Relaxed point defects in ZnBaO2 (P3121)

Each is one defect in a periodic cell, named by the atoms that it adds and removes. Nearby atoms may have rearranged, and its site needn't be the most stable one. Unless it was free, the lattice is the bulk crystal's, which may come from another functional.

One O vacancy (Ba18O35Zn18), relaxed in HSE06:
71
Lattice="-8.8314 -5.0988 0 8.8314 -5.0988 0 0 0 13.4514" pbc="T T T"
Zn 1.745 -7.469 0.192
O -5.088 -5.71 0.802
O 6.695 -5.735 0.808
O 0.881 -5.87 0.931
Ba -1.152 -8.39 1.126
Ba -3.899 -3.363 1.137
Ba 1.909 -3.303 1.123
O -1.243 -3.576 1.374
O 4.561 -3.564 1.381
Zn -6.539 -4.863 2.103
Zn 5.397 -5.083 2.239
Zn -0.466 -5.114 2.254
O -1.437 -6.56 3.073
O 4.56 -6.577 3.087
O 1.678 -1.454 3.052
Ba -4.093 -6.778 3.313
Ba -0.979 -1.729 3.339
Ba 1.984 -6.727 3.474
O 6.743 -4.45 3.619
O -5.094 -4.371 3.585
O 0.805 -4.412 3.664
Zn -1.255 -8.019 4.459
Zn -4.163 -2.944 4.482
Zn 1.709 -2.911 4.477
O 0.498 -7.983 5.306
O 3.452 -2.966 5.306
O -2.423 -2.91 5.304
Ba -6.809 -5.033 5.531
Ba -0.949 -5.089 5.611
Ba 5.03 -5.071 5.6
O -2.427 -7.261 5.916
O 3.453 -7.207 5.893
O 0.512 -2.086 5.883
Zn -4.182 -7.216 6.703
Zn 1.714 -7.209 6.75
Zn -1.222 -2.122 6.727
O -5.06 -5.695 7.49
O 0.819 -5.702 7.535
O 6.706 -5.744 7.591
Ba -1.011 -8.442 7.844
Ba 1.938 -3.339 7.808
Ba -3.972 -3.3 7.856
O 1.609 -8.66 8.148
O -1.338 -3.591 8.134
O 4.562 -3.564 8.137
Zn -6.354 -5.115 8.909
Zn -0.461 -5.106 8.968
Zn 5.387 -5.092 8.987
O -1.256 -6.653 9.825
O 4.524 -6.599 9.844
O 1.612 -1.524 9.763
Ba -3.903 -6.861 10.072
Ba -1.022 -1.766 10.082
Ba 1.906 -6.908 10.168
O -5.023 -4.475 10.316
O 0.855 -4.503 10.38
O 6.693 -4.472 10.409
Zn -1.215 -8.1 11.25
Zn -4.164 -2.999 11.223
Zn 1.732 -2.991 11.165
O -2.413 -2.982 12.03
O 3.467 -2.934 12.005
O 0.494 -8.14 12.164
Ba -6.753 -5.176 12.225
Ba 4.926 -5.127 12.331
Ba -0.841 -5.108 12.36
O 3.433 -7.343 12.65
O -2.435 -7.207 12.608
O 0.521 -2.189 12.58
Zn -4.189 -7.201 13.422
Zn -1.218 -2.114 13.421
